Relaxed structures from a DFT study of Ni on Al's site at the intrinsic stacking fault on (111) in Al (Fm-3m)

They can include metastable forms, forms that only their symmetry keeps from distorting, and reference structures, such as a clean host or a free molecule. Many lattices were held, and may come from another functional. Learned potentials proposed many of the starting structures, and made any amorphous part.

A periodic cell with the fault and a point defect at one site (131 Al and 1 Ni atoms), relaxed in r2SCAN:
132
Lattice="8.4618 -4.8854 0 0 9.7708 0 0 0 25.3872" pbc="T T T"
Al 5.642 -3.256 2.29
Al 8.46 -3.256 2.291
Al 4.233 -0.815 2.292
Al 7.051 -0.815 2.29
Al 2.822 1.629 2.291
Al 5.64 1.629 2.29
Al 1.41 4.074 2.292
Al 4.231 4.07 2.29
Al 7.049 4.07 2.292
Al 0.001 6.514 2.29
Al 2.82 6.514 2.29
Al 1.41 8.955 2.291
Al 2.822 -1.628 4.603
Al 5.641 -1.629 4.601
Al 1.41 0.814 4.612
Al 4.232 0.813 4.603
Al 7.051 0.814 4.594
Al 0.001 3.258 4.603
Al 2.819 3.258 4.603
Al 5.641 3.257 4.601
Al 8.46 3.257 4.603
Al 1.41 5.7 4.601
Al 4.231 5.7 4.594
Al 7.051 5.698 4.603
Al 7.056 -2.446 6.914
Al 0.001 0 6.934
Al 2.82 0 6.934
Al 5.645 0 6.911
Al 8.46 0.003 6.911
Al 1.41 2.442 6.934
Al 4.226 2.44 6.914
Al 7.049 2.44 6.911
Al 2.822 4.889 6.911
Al 5.637 4.885 6.911
Al 1.41 7.334 6.914
Al 4.233 7.325 6.911
Al 5.663 -3.27 9.219
Al 4.255 -0.828 9.199
Al 7.073 -0.827 9.219
Al 5.619 1.616 9.219
Al 1.41 4.099 9.199
Al 4.209 4.058 9.219
Al 7.027 4.057 9.199
Al 0 6.539 9.219
Al 2.82 6.539 9.219
Al 1.41 -0.776 9.26
Al 0.033 1.61 9.26
Al 2.788 1.61 9.26
Ni 1.41 0.814 11.38
Al 7.122 -4.084 11.506
Al 2.796 -1.561 11.506
Al 5.643 -1.629 11.509
Al 4.16 0.801 11.506
Al 7.051 0.814 11.512
Al 0.047 3.202 11.506
Al 2.774 3.202 11.506
Al 5.639 3.256 11.509
Al 1.41 5.702 11.509
Al 4.231 5.7 11.512
Al 0.024 8.21 11.506
Al 5.657 -3.266 13.808
Al 1.41 -0.776 13.764
Al 4.243 -0.821 13.828
Al 7.067 -0.823 13.808
Al 0.033 1.609 13.764
Al 2.787 1.609 13.764
Al 5.626 1.619 13.808
Al 1.41 4.085 13.828
Al 4.215 4.063 13.808
Al 7.04 4.064 13.828
Al -0.001 6.532 13.808
Al 2.821 6.532 13.808
Al 7.056 -4.069 16.126
Al 2.816 -1.626 16.126
Al 5.646 -1.631 16.126
Al 1.41 0.814 16.103
Al 4.227 0.817 16.126
Al 7.051 0.814 16.122
Al 0 3.252 16.126
Al 2.82 3.252 16.126
Al 5.637 3.254 16.126
Al 1.41 5.705 16.126
Al 4.231 5.7 16.122
Al 0.004 8.145 16.126
Al 4.231 -2.443 18.428
Al 7.05 -2.442 18.434
Al 0 0 18.432
Al 2.821 0 18.432
Al 5.641 0 18.428
Al 1.41 2.443 18.432
Al 4.232 2.444 18.434
Al 7.052 2.443 18.428
Al 0 4.885 18.428
Al 2.821 4.885 18.428
Al 5.641 4.886 18.428
Al 1.41 7.326 18.434
Al 5.64 -3.257 20.744
Al 8.459 -3.255 20.746
Al 4.232 -0.815 20.742
Al 7.051 -0.813 20.744
Al 2.823 1.63 20.746
Al 5.642 1.629 20.744
Al 1.41 4.072 20.742
Al 4.232 4.072 20.744
Al 7.051 4.071 20.742
Al 0 6.513 20.744
Al 2.821 6.513 20.744
Al 1.41 8.953 20.746
Al 2.822 -1.63 23.053
Al 5.64 -1.628 23.054
Al 1.41 0.814 23.057
Al 4.233 0.813 23.053
Al 7.051 0.814 23.056
Al -0.001 3.259 23.053
Al 2.821 3.259 23.053
Al 5.642 3.258 23.054
Al 8.46 3.255 23.053
Al 1.41 5.698 23.054
Al 4.231 5.7 23.056
Al 7.049 5.699 23.053
Al 4.231 -2.441 25.368
Al 7.053 -2.443 25.365
Al 2.823 -0.002 25.365
Al 5.64 -0.001 25.368
Al 1.41 2.446 25.365
Al 4.23 2.442 25.365
Al 7.051 2.444 25.368
Al 0.001 4.885 25.368
Al 2.819 4.885 25.368
Al 5.642 4.884 25.368
Al 8.459 4.884 25.365
Al 1.41 7.329 25.365

A periodic cell with the fault and a point defect at one site (131 Al and 1 Ni atoms), relaxed in r2SCAN:
132
Lattice="8.4618 -4.8854 0 0 9.7708 0 0 0 25.3872" pbc="T T T"
Al 5.641 -3.257 2.288
Al 1.409 -0.814 2.296
Al 4.233 -0.814 2.296
Al 7.052 -0.815 2.294
Al -0.001 1.627 2.296
Al 2.821 1.628 2.307
Al 5.642 1.627 2.296
Al 1.411 4.073 2.296
Al 4.23 4.073 2.296
Al 7.05 4.071 2.294
Al 0 6.514 2.288
Al 2.821 6.515 2.294
Al 2.821 -1.621 4.604
Al 5.644 -1.631 4.6
Al 1.412 0.815 4.625
Al 4.23 0.815 4.625
Al 7.055 0.813 4.6
Al 0.006 3.253 4.604
Al 2.821 3.256 4.625
Al 5.635 3.253 4.604
Al 8.459 3.255 4.6
Al 1.41 5.703 4.6
Al 4.231 5.703 4.6
Al 7.048 5.698 4.6
Al 7.074 -2.455 6.914
Al 4.23 -2.418 6.914
Al 5.663 -0.013 6.902
Al 7.029 2.431 6.914
Al 0.021 4.872 6.914
Al 2.821 4.911 6.902
Al 5.62 4.872 6.914
Al 8.44 4.873 6.902
Al 1.411 7.353 6.914
Al 2.821 0.04 6.952
Al 1.445 2.423 6.952
Al 4.196 2.423 6.952
Ni 2.821 1.628 9.07
Al 5.641 -3.257 9.197
Al 7.056 -0.817 9.195
Al 1.445 -0.75 9.193
Al 4.196 -0.75 9.193
Al 0.073 1.626 9.193
Al 5.568 1.626 9.193
Al 1.449 4.009 9.193
Al 4.193 4.009 9.193
Al 7.047 4.069 9.195
Al 0 6.514 9.197
Al 2.821 6.519 9.195
Al 1.445 0.834 11.442
Al 4.196 0.834 11.442
Al 2.821 3.217 11.442
Al 7.067 -4.062 11.486
Al 5.625 -1.619 11.486
Al 8.45 -1.622 11.502
Al 7.036 0.823 11.486
Al 5.653 3.264 11.502
Al 1.41 5.681 11.486
Al 4.231 5.681 11.486
Al 2.821 8.129 11.502
Al 0.016 8.151 11.486
Al 5.641 -3.257 13.814
Al 1.412 -0.81 13.815
Al 4.229 -0.81 13.815
Al 7.048 -0.812 13.816
Al 0.004 1.628 13.815
Al 2.821 1.628 13.794
Al 5.637 1.628 13.815
Al 1.413 4.068 13.815
Al 4.228 4.068 13.815
Al 7.055 4.073 13.816
Al 0 6.514 13.814
Al 2.821 6.51 13.816
Al 7.052 -4.07 16.132
Al 5.64 -1.628 16.132
Al 8.46 -1.627 16.134
Al 1.41 0.814 16.135
Al 4.232 0.814 16.135
Al 7.051 0.815 16.132
Al 2.821 3.258 16.135
Al 5.643 3.258 16.134
Al 1.41 5.699 16.132
Al 4.231 5.699 16.132
Al 0.001 8.143 16.132
Al 2.821 8.14 16.134
Al 4.231 -2.443 18.436
Al 7.051 -2.442 18.436
Al -0.001 0 18.435
Al 2.821 -0.004 18.439
Al 5.642 0 18.435
Al 1.407 2.445 18.439
Al 4.234 2.445 18.439
Al 7.052 2.443 18.436
Al -0.001 4.886 18.436
Al 2.821 4.886 18.435
Al 5.642 4.886 18.436
Al 1.41 7.327 18.436
Al 8.46 -3.257 20.749
Al 4.232 -0.816 20.749
Al 5.643 1.628 20.749
Al 1.41 4.073 20.749
Al 4.232 4.073 20.749
Al 1.409 8.955 20.749
Al 5.641 -3.257 20.752
Al 7.051 -0.814 20.75
Al 2.821 1.628 20.753
Al 7.052 4.072 20.75
Al 0 6.514 20.752
Al 2.821 6.513 20.75
Al 7.052 -4.072 23.062
Al 2.821 -1.627 23.059
Al 5.641 -1.627 23.062
Al 1.408 0.813 23.059
Al 4.233 0.813 23.059
Al 7.051 0.814 23.062
Al 0.001 3.256 23.059
Al 2.821 3.26 23.059
Al 5.64 3.256 23.059
Al 1.411 5.699 23.062
Al 4.23 5.699 23.062
Al 0 8.144 23.062
Al 4.23 -2.442 25.372
Al 7.052 -2.442 25.372
Al 2.821 -0.002 25.372
Al 5.643 -0.001 25.374
Al 1.409 2.443 25.372
Al 4.232 2.443 25.372
Al 7.051 2.444 25.372
Al 0 4.884 25.372
Al 2.821 4.888 25.374
Al 5.641 4.884 25.372
Al 8.46 4.884 25.374
Al 1.411 7.328 25.372

A periodic cell with the fault and a point defect at one site (131 Al and 1 Ni atoms), relaxed in r2SCAN:
132
Lattice="8.4618 -4.8854 0 0 9.7708 0 0 0 25.3872" pbc="T T T"
Al 0 0 0
Al 5.647 -3.261 2.302
Al 1.408 -0.813 2.322
Al 4.234 -0.815 2.296
Al 7.05 -0.812 2.296
Al 0 1.626 2.322
Al 2.814 1.625 2.302
Al 5.639 1.626 2.296
Al 1.411 4.074 2.296
Al 4.228 4.071 2.296
Al 7.054 4.072 2.322
Al 0 6.521 2.302
Al 2.822 6.512 2.296
Al 2.842 -1.641 4.593
Al 5.663 -1.642 4.607
Al 4.209 0.802 4.607
Al 7.052 0.839 4.607
Al 2.799 3.244 4.607
Al 5.62 3.245 4.593
Al 0 3.281 4.593
Al 1.41 5.725 4.607
Al 4.253 5.688 4.607
Al 7.087 -4.092 4.653
Al 1.374 0.794 4.653
Al 0 8.184 4.653
Al 7.087 -2.505 6.892
Al 4.231 -2.443 6.895
Ni 0 0 6.852
Al 2.749 0 6.892
Al 5.641 0 6.895
Al 1.375 2.381 6.892
Al 4.231 2.443 6.895
Al 7.088 2.504 6.892
Al 0 4.885 6.895
Al 2.821 4.885 6.895
Al 5.713 4.886 6.892
Al 1.374 7.39 6.892
Al 1.372 -0.792 9.119
Al 0 1.585 9.119
Al 7.089 4.093 9.119
Al 5.623 -3.247 9.187
Al 4.208 -0.802 9.174
Al 7.053 -0.84 9.174
Al 2.838 1.639 9.187
Al 5.663 1.642 9.174
Al 1.409 4.045 9.174
Al 4.254 4.083 9.174
Al 0 6.493 9.187
Al 2.799 6.528 9.174
Al 7.053 -4.072 11.467
Al 2.813 -1.624 11.484
Al 5.642 -1.626 11.492
Al 1.409 0.813 11.467
Al 4.233 0.813 11.492
Al 7.049 0.813 11.492
Al 0 3.249 11.484
Al 2.82 3.26 11.492
Al 5.648 3.261 11.484
Al 1.413 5.699 11.492
Al 4.229 5.698 11.492
Al 0 8.144 11.467
Al 5.642 -3.257 13.819
Al 1.411 -0.815 13.816
Al 4.229 -0.814 13.82
Al 7.053 -0.816 13.82
Al 0 1.629 13.816
Al 2.82 1.628 13.819
Al 5.642 1.63 13.82
Al 1.409 4.07 13.82
Al 4.233 4.071 13.82
Al 7.051 4.071 13.816
Al 0 6.515 13.819
Al 2.82 6.515 13.82
Al 7.049 -4.07 16.137
Al 2.82 -1.628 16.135
Al 5.64 -1.629 16.136
Al 1.413 0.816 16.137
Al 4.231 0.815 16.136
Al 7.052 0.813 16.136
Al 0 3.256 16.135
Al 2.822 3.257 16.136
Al 5.642 3.257 16.135
Al 1.41 5.699 16.136
Al 4.23 5.701 16.136
Al 0 8.14 16.137
Al 4.23 -2.442 18.441
Al 7.051 -2.441 18.44
Al 0 0 18.443
Al 2.823 0 18.44
Al 5.641 0 18.442
Al 1.411 2.445 18.44
Al 4.232 2.443 18.441
Al 7.05 2.441 18.44
Al 0 4.885 18.441
Al 2.821 4.885 18.442
Al 5.639 4.885 18.44
Al 1.411 7.326 18.44
Al 5.642 -3.258 20.754
Al 1.413 -0.816 20.754
Al 4.23 -0.815 20.757
Al 7.052 -0.815 20.757
Al 0 1.631 20.754
Al 2.819 1.628 20.754
Al 5.641 1.63 20.757
Al 1.409 4.071 20.757
Al 4.232 4.071 20.757
Al 7.049 4.07 20.754
Al 0 6.515 20.754
Al 2.82 6.515 20.757
Al 7.05 -4.07 23.066
Al 2.823 -1.63 23.068
Al 5.641 -1.63 23.066
Al 1.412 0.815 23.066
Al 4.229 0.815 23.066
Al 7.053 0.815 23.066
Al 0 3.259 23.068
Al 2.82 3.255 23.066
Al 5.639 3.256 23.068
Al 1.409 5.701 23.066
Al 4.232 5.7 23.066
Al 0 8.14 23.066
Al 4.232 -2.443 25.377
Al 7.053 -2.442 25.38
Al 2.82 -0.001 25.38
Al 5.641 0 25.37
Al 1.409 2.443 25.38
Al 4.23 2.442 25.377
Al 7.05 2.444 25.38
Al 0 4.887 25.377
Al 2.821 4.885 25.37
Al 5.641 4.884 25.38
Al 1.411 7.329 25.38

A periodic cell with the fault and a point defect at one site (131 Al and 1 Ni atoms), relaxed in r2SCAN:
132
Lattice="8.4618 -4.8854 0 0 9.7708 0 0 0 25.3872" pbc="T T T"
Al 2.821 0.042 0.045
Al 1.447 2.422 0.045
Al 4.194 2.422 0.045
Al 5.641 -3.257 2.281
Al 1.446 -0.753 2.281
Al 4.196 -0.753 2.281
Al 7.051 -0.814 2.281
Al 0.071 1.629 2.281
Ni 2.821 1.628 2.289
Al 5.571 1.629 2.281
Al 1.446 4.01 2.281
Al 4.196 4.01 2.281
Al 7.052 4.071 2.281
Al 0 6.514 2.281
Al 2.821 6.514 2.281
Al 1.446 0.835 4.516
Al 4.195 0.835 4.516
Al 2.821 3.215 4.516
Al 7.072 -4.061 4.565
Al 5.622 -1.616 4.565
Al 8.444 -1.618 4.578
Al 7.031 0.825 4.565
Al 5.659 3.267 4.578
Al 1.412 5.676 4.565
Al 4.23 5.676 4.565
Al 2.821 8.122 4.578
Al 0.02 8.155 4.565
Al 7.049 -2.441 6.879
Al 0.007 0.004 6.873
Al 2.821 0.002 6.854
Al 5.634 0.004 6.873
Al 8.459 0.002 6.879
Al 1.412 2.442 6.854
Al 4.229 2.442 6.854
Al 7.054 2.444 6.879
Al 2.821 4.877 6.873
Al 5.644 4.887 6.879
Al 1.41 7.325 6.879
Al 4.231 7.325 6.879
Al 5.641 -3.257 9.184
Al 8.461 -3.255 9.176
Al 4.23 -0.816 9.176
Al 7.05 -0.813 9.179
Al 2.821 1.628 9.169
Al 5.642 1.63 9.176
Al 1.409 4.071 9.176
Al 4.233 4.071 9.176
Al 7.053 4.072 9.179
Al 0 6.514 9.184
Al 2.821 6.512 9.179
Al 1.411 8.955 9.176
Al 7.052 -4.072 11.496
Al 2.821 -1.629 11.496
Al 5.642 -1.627 11.496
Al 1.407 0.812 11.495
Al 4.234 0.812 11.495
Al 7.051 0.813 11.496
Al -0.001 3.257 11.496
Al 2.821 3.261 11.495
Al 5.642 3.257 11.496
Al 1.412 5.7 11.496
Al 4.23 5.7 11.496
Al -0.001 8.143 11.496
Al 5.641 -3.257 13.83
Al 8.461 -3.257 13.828
Al 4.231 -0.815 13.828
Al 7.052 -0.815 13.829
Al 2.821 1.628 13.831
Al 5.642 1.629 13.828
Al 1.41 4.072 13.828
Al 4.232 4.072 13.828
Al 7.051 4.071 13.829
Al 0 6.514 13.83
Al 2.821 6.515 13.829
Al 1.41 8.955 13.828
Al 7.052 -4.072 16.149
Al 2.821 -1.627 16.146
Al 5.642 -1.627 16.149
Al 1.408 0.813 16.147
Al 4.233 0.813 16.147
Al 7.051 0.813 16.149
Al 0.001 3.256 16.146
Al 2.821 3.259 16.147
Al 5.64 3.256 16.146
Al 1.412 5.7 16.149
Al 4.23 5.7 16.149
Al -0.001 8.143 16.149
Al 4.23 -2.442 18.454
Al 7.053 -2.442 18.454
Al 2.821 -0.002 18.453
Al 5.644 -0.002 18.455
Al 1.408 2.444 18.453
Al 4.233 2.444 18.453
Al 7.05 2.443 18.454
Al 0 4.884 18.454
Al 2.821 4.889 18.455
Al 5.641 4.884 18.454
Al 8.459 4.884 18.455
Al 1.411 7.329 18.454
Al 5.641 -3.257 20.761
Al 1.408 -0.813 20.77
Al 4.233 -0.813 20.77
Al 7.053 -0.815 20.767
Al 0 1.626 20.77
Al 2.821 1.628 20.776
Al 5.641 1.626 20.77
Al 1.412 4.072 20.77
Al 4.229 4.072 20.77
Al 7.05 4.07 20.767
Al 0 6.514 20.761
Al 2.821 6.516 20.767
Al 2.821 -1.62 23.078
Al 5.644 -1.63 23.072
Al 1.413 0.816 23.097
Al 4.229 0.816 23.097
Al 7.054 0.813 23.072
Al 0.008 3.252 23.078
Al 2.821 3.254 23.097
Al 5.633 3.252 23.078
Al 8.459 3.255 23.072
Al 1.41 5.703 23.072
Al 4.231 5.703 23.072
Al 7.049 5.698 23.072
Al 7.072 -2.453 25.382
Al 4.23 -2.42 25.382
Al 5.659 -0.01 25.37
Al 7.031 2.432 25.382
Al 0.019 4.873 25.382
Al 2.821 4.906 25.37
Al 5.622 4.873 25.382
Al 8.444 4.875 25.37
Al 1.411 7.351 25.382

A periodic cell with the fault and a point defect at one site (131 Al and 1 Ni atoms), relaxed in r2SCAN:
132
Lattice="8.4618 -4.8854 0 0 9.7708 0 0 0 25.3872" pbc="T T T"
Al 1.373 -0.793 2.212
Al 0 1.586 2.212
Al 7.089 4.093 2.212
Al 5.624 -3.247 2.273
Al 4.21 -0.804 2.261
Al 7.053 -0.837 2.261
Al 2.838 1.639 2.273
Al 5.66 1.641 2.261
Al 1.409 4.048 2.261
Al 4.251 4.082 2.261
Al 0 6.494 2.273
Al 2.801 6.526 2.261
Al 7.054 -4.073 4.545
Al 1.408 0.813 4.545
Al 0 8.145 4.545
Al 2.812 -1.624 4.564
Al 5.638 -1.627 4.57
Al 4.234 0.816 4.57
Al 7.052 0.811 4.57
Al 0 3.247 4.564
Al 2.824 3.258 4.57
Al 5.649 3.262 4.564
Al 1.41 5.696 4.57
Al 4.228 5.702 4.57
Al 4.229 -2.442 6.88
Al 7.05 -2.443 6.878
Al 0 0 6.871
Al 2.821 0.002 6.878
Al 5.641 0 6.886
Al 1.412 2.443 6.878
Al 4.232 2.444 6.88
Al 7.052 2.441 6.878
Al 0 4.884 6.88
Al 2.821 4.885 6.886
Al 5.64 4.887 6.878
Al 1.409 7.327 6.878
Al 5.639 -3.255 9.183
Al 1.413 -0.816 9.183
Al 4.23 -0.815 9.184
Al 7.052 -0.814 9.184
Al 0 1.632 9.183
Al 2.823 1.63 9.183
Al 5.641 1.629 9.184
Al 1.409 4.071 9.184
Al 4.232 4.071 9.184
Al 7.049 4.07 9.183
Al 0 6.511 9.183
Al 2.821 6.515 9.184
Al 7.05 -4.07 11.503
Al 2.82 -1.628 11.504
Al 5.641 -1.629 11.502
Al 1.412 0.815 11.503
Al 4.231 0.815 11.502
Al 7.052 0.814 11.502
Al 0 3.257 11.504
Al 2.821 3.256 11.502
Al 5.641 3.257 11.504
Al 1.41 5.699 11.502
Al 4.231 5.7 11.502
Al 0 8.14 11.503
Al 5.641 -3.257 13.834
Al 1.412 -0.815 13.835
Al 4.231 -0.815 13.836
Al 7.052 -0.814 13.836
Al 0 1.63 13.835
Al 2.82 1.628 13.834
Al 5.641 1.629 13.836
Al 1.41 4.071 13.836
Al 4.231 4.07 13.836
Al 7.05 4.07 13.835
Al 0 6.514 13.834
Al 2.821 6.514 13.836
Al 7.049 -4.07 16.155
Al 2.823 -1.63 16.155
Al 5.641 -1.629 16.154
Al 1.413 0.816 16.155
Al 4.23 0.815 16.154
Al 7.052 0.814 16.154
Al 0 3.26 16.155
Al 2.821 3.256 16.154
Al 5.639 3.255 16.155
Al 1.409 5.7 16.154
Al 4.232 5.7 16.154
Al 0 8.139 16.155
Al 4.232 -2.444 18.458
Al 7.052 -2.441 18.46
Al 0 0 18.467
Al 2.821 -0.002 18.46
Al 5.641 0 18.452
Al 1.409 2.444 18.46
Al 4.229 2.442 18.458
Al 7.05 2.443 18.46
Al 0 4.887 18.458
Al 2.821 4.885 18.452
Al 5.64 4.884 18.46
Al 1.412 7.328 18.46
Al 5.649 -3.262 20.774
Al 1.408 -0.813 20.793
Al 4.234 -0.816 20.768
Al 7.052 -0.811 20.768
Al 0 1.626 20.793
Al 2.812 1.624 20.774
Al 5.638 1.627 20.768
Al 1.41 4.075 20.768
Al 4.228 4.069 20.768
Al 7.054 4.073 20.793
Al 0 6.523 20.774
Al 2.824 6.512 20.768
Al 7.089 -4.093 23.126
Al 2.838 -1.639 23.065
Al 5.66 -1.641 23.076
Al 1.373 0.793 23.126
Al 4.21 0.804 23.076
Al 7.053 0.837 23.076
Al 2.801 3.244 23.076
Al 5.624 3.247 23.065
Al 0 3.277 23.065
Al 1.409 5.723 23.076
Al 4.251 5.689 23.076
Al 0 8.185 23.126
Al 7.087 -2.504 25.363
Al 4.231 -2.443 25.363
Ni 0 0 25.363
Al 2.749 0 25.363
Al 5.641 0 25.363
Al 1.375 2.381 25.363
Al 4.231 2.443 25.363
Al 7.087 2.504 25.363
Al 0 4.885 25.363
Al 2.821 4.885 25.363
Al 5.713 4.885 25.363
Al 1.375 7.39 25.363
